Relaxed surfaces of AlPt3Fe2 (P4/mmm)

Miller indices refer to the conventional cell with roughly a = 2.8 Å, c = 10.8 Å. A slab's termination, or an adsorbate's site, needn't be the most stable one. Unless it was free, the lattice is the bulk crystal's, which may come from another functional.

A (103) slab (8 Al, 16 Fe and 24 Pt atoms), relaxed in r2SCAN:
48
Lattice="2.7757 0 0 0 27.4773 0 0 0 20.9491" pbc="T T F"
Fe 0 8.382 7.031
Fe 0 22.121 7.031
Al 0 3.903 7.06
Fe 0 13.009 7.11
Al 0 17.642 7.06
Fe 0 26.747 7.11
Pt 1.388 1.666 7.255
Pt 1.388 6.085 7.322
Pt 1.388 10.724 7.304
Pt 1.388 15.405 7.255
Pt 1.388 19.823 7.322
Pt 1.388 24.462 7.304
Pt 1.388 8.465 9.233
Pt 1.388 22.203 9.233
Pt 1.388 3.908 9.312
Pt 1.388 17.646 9.312
Al 0 1.701 9.366
Pt 1.388 13.204 9.362
Al 0 15.44 9.366
Pt 1.388 26.943 9.362
Fe 0 10.781 9.474
Fe 0 24.52 9.474
Fe 0 6.211 9.554
Fe 0 19.95 9.554
Fe 0 9.21 11.395
Fe 0 22.948 11.395
Fe 0 4.64 11.475
Fe 0 18.379 11.475
Pt 1.388 2.217 11.587
Pt 1.388 11.513 11.637
Al 0 13.72 11.583
Pt 1.388 15.956 11.587
Pt 1.388 25.252 11.637
Al 0 27.459 11.583
Pt 1.388 6.956 11.716
Pt 1.388 20.695 11.716
Pt 1.388 4.697 13.645
Pt 1.388 9.336 13.627
Pt 1.388 18.436 13.645
Pt 1.388 23.075 13.627
Pt 1.388 0.016 13.694
Pt 1.388 13.755 13.694
Fe 0 2.412 13.839
Fe 0 16.151 13.839
Fe 0 7.039 13.918
Al 0 11.518 13.889
Fe 0 20.778 13.918
Al 0 25.256 13.889

A (103) slab with O added as an adsorbate (16 Al, 32 Fe, 1 O and 48 Pt atoms, net moment 0.2 μB), relaxed in r2SCAN with the first 48 atoms held:
97
Lattice="5.5513 0 0 0 27.4773 0 0 0 20.9491" pbc="T T F"
Al 0 3.903 5.81
Al 2.776 3.903 5.81
Fe 0 8.382 5.781
Fe 2.776 8.382 5.781
Al 0 17.642 5.81
Al 2.776 17.642 5.81
Fe 0 22.121 5.781
Fe 2.776 22.121 5.781
Fe 0 13.009 5.86
Fe 2.776 13.009 5.86
Fe 0 26.747 5.86
Fe 2.776 26.747 5.86
Pt 1.388 1.666 6.005
Pt 4.163 1.666 6.005
Pt 1.388 15.405 6.005
Pt 4.163 15.405 6.005
Pt 1.388 6.085 6.072
Pt 4.163 6.085 6.072
Pt 1.388 10.724 6.054
Pt 4.163 10.724 6.054
Pt 1.388 19.823 6.072
Pt 4.163 19.823 6.072
Pt 1.388 24.462 6.054
Pt 4.163 24.462 6.054
Pt 1.388 8.465 7.983
Pt 4.163 8.465 7.983
Pt 1.388 22.203 7.983
Pt 4.163 22.203 7.983
Al 0 1.701 8.116
Al 2.776 1.701 8.116
Pt 1.388 3.908 8.062
Pt 4.163 3.908 8.062
Pt 1.388 13.204 8.112
Pt 4.163 13.204 8.112
Al 0 15.44 8.116
Al 2.776 15.44 8.116
Pt 1.388 17.646 8.062
Pt 4.163 17.646 8.062
Pt 1.388 26.943 8.112
Pt 4.163 26.943 8.112
Fe 0 10.781 8.224
Fe 2.776 10.781 8.224
Fe 0 24.52 8.224
Fe 2.776 24.52 8.224
Fe 0 6.211 8.304
Fe 2.776 6.211 8.304
Fe 0 19.95 8.304
Fe 2.776 19.95 8.304
Fe 0 9.215 10.143
Fe 2.776 9.215 10.143
Fe 0.006 22.949 10.134
Fe 2.769 22.949 10.134
Fe 0.011 4.633 10.219
Fe 2.765 4.633 10.219
Fe 2.779 18.374 10.22
Fe 5.548 18.374 10.22
Pt 1.388 2.19 10.321
Al 0 13.719 10.327
Al 2.776 13.719 10.327
Pt 1.388 15.953 10.346
Pt 4.163 15.954 10.345
Al 0.005 27.47 10.341
Al 2.771 27.47 10.341
Pt 4.163 2.233 10.41
Pt 1.388 11.51 10.391
Pt 4.163 11.513 10.391
Pt 4.163 25.233 10.381
Pt 1.388 25.27 10.42
Pt 1.388 6.971 10.457
Pt 4.163 6.962 10.452
Pt 1.388 20.682 10.459
Pt 4.163 20.685 10.467
Pt 4.163 4.68 12.371
Pt 1.388 4.763 12.38
Pt 1.388 9.313 12.377
Pt 4.163 9.333 12.377
Pt 1.388 13.724 12.441
Pt 4.163 13.723 12.44
Pt 1.388 18.351 12.386
Pt 4.163 18.377 12.392
Pt 1.388 22.969 12.371
Pt 4.163 22.954 12.37
Pt 4.163 27.369 12.419
Pt 1.388 27.245 12.522
Al 0.002 11.498 12.642
Al 2.773 11.498 12.642
Fe 2.78 16.091 12.608
Fe 5.547 16.091 12.608
Al 2.784 25.106 12.628
Al 5.543 25.106 12.628
Fe 2.789 2.401 12.673
Fe 5.537 2.401 12.673
Fe 2.811 7.031 12.66
Fe 5.516 7.031 12.66
Fe 0.035 20.673 12.673
Fe 2.741 20.673 12.673
O 1.388 1.607 13.647

A (103) slab with O added as an adsorbate (16 Al, 32 Fe, 1 O and 48 Pt atoms, net moment 0.4 μB), relaxed in r2SCAN with the first 48 atoms held:
97
Lattice="5.5513 0 0 0 27.4773 0 0 0 20.9491" pbc="T T F"
Al 0 3.903 5.81
Al 2.776 3.903 5.81
Fe 0 8.382 5.781
Fe 2.776 8.382 5.781
Al 0 17.642 5.81
Al 2.776 17.642 5.81
Fe 0 22.121 5.781
Fe 2.776 22.121 5.781
Fe 0 13.009 5.86
Fe 2.776 13.009 5.86
Fe 0 26.747 5.86
Fe 2.776 26.747 5.86
Pt 1.388 1.666 6.005
Pt 4.163 1.666 6.005
Pt 1.388 15.405 6.005
Pt 4.163 15.405 6.005
Pt 1.388 6.085 6.072
Pt 4.163 6.085 6.072
Pt 1.388 10.724 6.054
Pt 4.163 10.724 6.054
Pt 1.388 19.823 6.072
Pt 4.163 19.823 6.072
Pt 1.388 24.462 6.054
Pt 4.163 24.462 6.054
Pt 1.388 8.465 7.983
Pt 4.163 8.465 7.983
Pt 1.388 22.203 7.983
Pt 4.163 22.203 7.983
Al 0 1.701 8.116
Al 2.776 1.701 8.116
Pt 1.388 3.908 8.062
Pt 4.163 3.908 8.062
Pt 1.388 13.204 8.112
Pt 4.163 13.204 8.112
Al 0 15.44 8.116
Al 2.776 15.44 8.116
Pt 1.388 17.646 8.062
Pt 4.163 17.646 8.062
Pt 1.388 26.943 8.112
Pt 4.163 26.943 8.112
Fe 0 10.781 8.224
Fe 2.776 10.781 8.224
Fe 0 24.52 8.224
Fe 2.776 24.52 8.224
Fe 0 6.211 8.304
Fe 2.776 6.211 8.304
Fe 0 19.95 8.304
Fe 2.776 19.95 8.304
Fe 0.001 9.207 10.136
Fe 2.775 9.207 10.136
Fe 0.003 22.94 10.137
Fe 2.773 22.94 10.137
Fe 0.02 4.658 10.232
Fe 2.755 4.658 10.232
Fe 0.002 18.373 10.223
Fe 2.774 18.373 10.223
Pt 4.163 2.215 10.33
Al 2.777 13.719 10.33
Al 5.55 13.719 10.33
Pt 1.388 15.956 10.344
Al 0.002 27.464 10.331
Al 2.773 27.464 10.331
Pt 1.388 2.252 10.389
Pt 1.388 11.512 10.378
Pt 4.163 11.511 10.387
Pt 4.163 15.95 10.35
Pt 1.388 25.235 10.388
Pt 4.163 25.232 10.382
Pt 1.388 6.961 10.455
Pt 4.163 6.957 10.505
Pt 1.388 20.682 10.473
Pt 4.163 20.685 10.459
Pt 4.163 4.58 12.356
Pt 1.388 9.331 12.356
Pt 4.163 9.284 12.355
Pt 1.388 13.686 12.443
Pt 4.163 13.726 12.44
Pt 4.163 18.329 12.392
Pt 1.388 18.401 12.394
Pt 1.388 22.965 12.374
Pt 4.163 22.995 12.367
Pt 1.388 27.38 12.446
Pt 1.388 4.347 12.459
Pt 4.163 27.332 12.458
Fe 2.877 2.216 12.61
Fe 5.45 2.216 12.61
Al 2.783 11.475 12.636
Al 5.544 11.475 12.636
Fe 0.049 16.086 12.607
Fe 2.726 16.086 12.607
Al 0.007 25.135 12.638
Al 2.769 25.135 12.638
Fe 2.808 6.96 12.733
Fe 5.519 6.96 12.733
Fe 2.834 20.683 12.675
Fe 5.493 20.683 12.675
O 1.388 6.142 13.656

A (103) slab (16 Al, 32 Fe and 48 Pt atoms), relaxed in r2SCAN with the first 48 atoms held:
96
Lattice="5.5513 0 0 0 27.4773 0 0 0 20.9491" pbc="T T F"
Al 0 3.903 5.81
Al 2.776 3.903 5.81
Fe 0 8.382 5.781
Fe 2.776 8.382 5.781
Al 0 17.642 5.81
Al 2.776 17.642 5.81
Fe 0 22.121 5.781
Fe 2.776 22.121 5.781
Fe 0 13.009 5.86
Fe 2.776 13.009 5.86
Fe 0 26.747 5.86
Fe 2.776 26.747 5.86
Pt 1.388 1.666 6.005
Pt 4.163 1.666 6.005
Pt 1.388 15.405 6.005
Pt 4.163 15.405 6.005
Pt 1.388 6.085 6.072
Pt 4.163 6.085 6.072
Pt 1.388 10.724 6.054
Pt 4.163 10.724 6.054
Pt 1.388 19.823 6.072
Pt 4.163 19.823 6.072
Pt 1.388 24.462 6.054
Pt 4.163 24.462 6.054
Pt 1.388 8.465 7.983
Pt 4.163 8.465 7.983
Pt 1.388 22.203 7.983
Pt 4.163 22.203 7.983
Al 0 1.701 8.116
Al 2.776 1.701 8.116
Pt 1.388 3.908 8.062
Pt 4.163 3.908 8.062
Pt 1.388 13.204 8.112
Pt 4.163 13.204 8.112
Al 0 15.44 8.116
Al 2.776 15.44 8.116
Pt 1.388 17.646 8.062
Pt 4.163 17.646 8.062
Pt 1.388 26.943 8.112
Pt 4.163 26.943 8.112
Fe 0 10.781 8.224
Fe 2.776 10.781 8.224
Fe 0 24.52 8.224
Fe 2.776 24.52 8.224
Fe 0 6.211 8.304
Fe 2.776 6.211 8.304
Fe 0 19.95 8.304
Fe 2.776 19.95 8.304
Fe 0.001 9.214 10.145
Fe 2.775 9.214 10.145
Fe 0 22.95 10.147
Fe 2.775 22.95 10.147
Fe 0.005 4.641 10.226
Fe 2.77 4.641 10.226
Fe 2.78 18.378 10.226
Fe 5.547 18.378 10.226
Pt 1.388 2.216 10.341
Pt 4.163 2.223 10.347
Al 0 13.721 10.329
Al 2.775 13.721 10.329
Pt 1.388 15.955 10.342
Pt 4.163 15.957 10.341
Al 2.777 27.461 10.331
Al 5.55 27.461 10.331
Pt 1.388 11.512 10.394
Pt 4.163 11.514 10.391
Pt 4.163 25.249 10.392
Pt 1.388 25.254 10.393
Pt 1.388 6.962 10.469
Pt 4.163 6.962 10.461
Pt 1.388 20.698 10.461
Pt 4.163 20.698 10.469
Pt 1.388 4.69 12.395
Pt 4.163 4.669 12.39
Pt 1.388 9.31 12.381
Pt 4.163 9.338 12.379
Pt 1.388 13.741 12.44
Pt 4.163 13.734 12.44
Pt 1.388 18.398 12.391
Pt 4.163 18.438 12.398
Pt 4.163 23.043 12.379
Pt 1.388 23.073 12.381
Pt 1.388 27.474 12.441
Pt 4.163 27.47 12.441
Fe 0.003 2.387 12.6
Fe 2.773 2.387 12.6
Al 0.003 11.507 12.641
Al 2.773 11.507 12.641
Fe 2.79 16.132 12.597
Fe 5.537 16.132 12.597
Al 2.779 25.239 12.641
Al 5.548 25.239 12.641
Fe 2.814 7.02 12.667
Fe 5.513 7.02 12.667
Fe 0.044 20.756 12.67
Fe 2.731 20.756 12.67
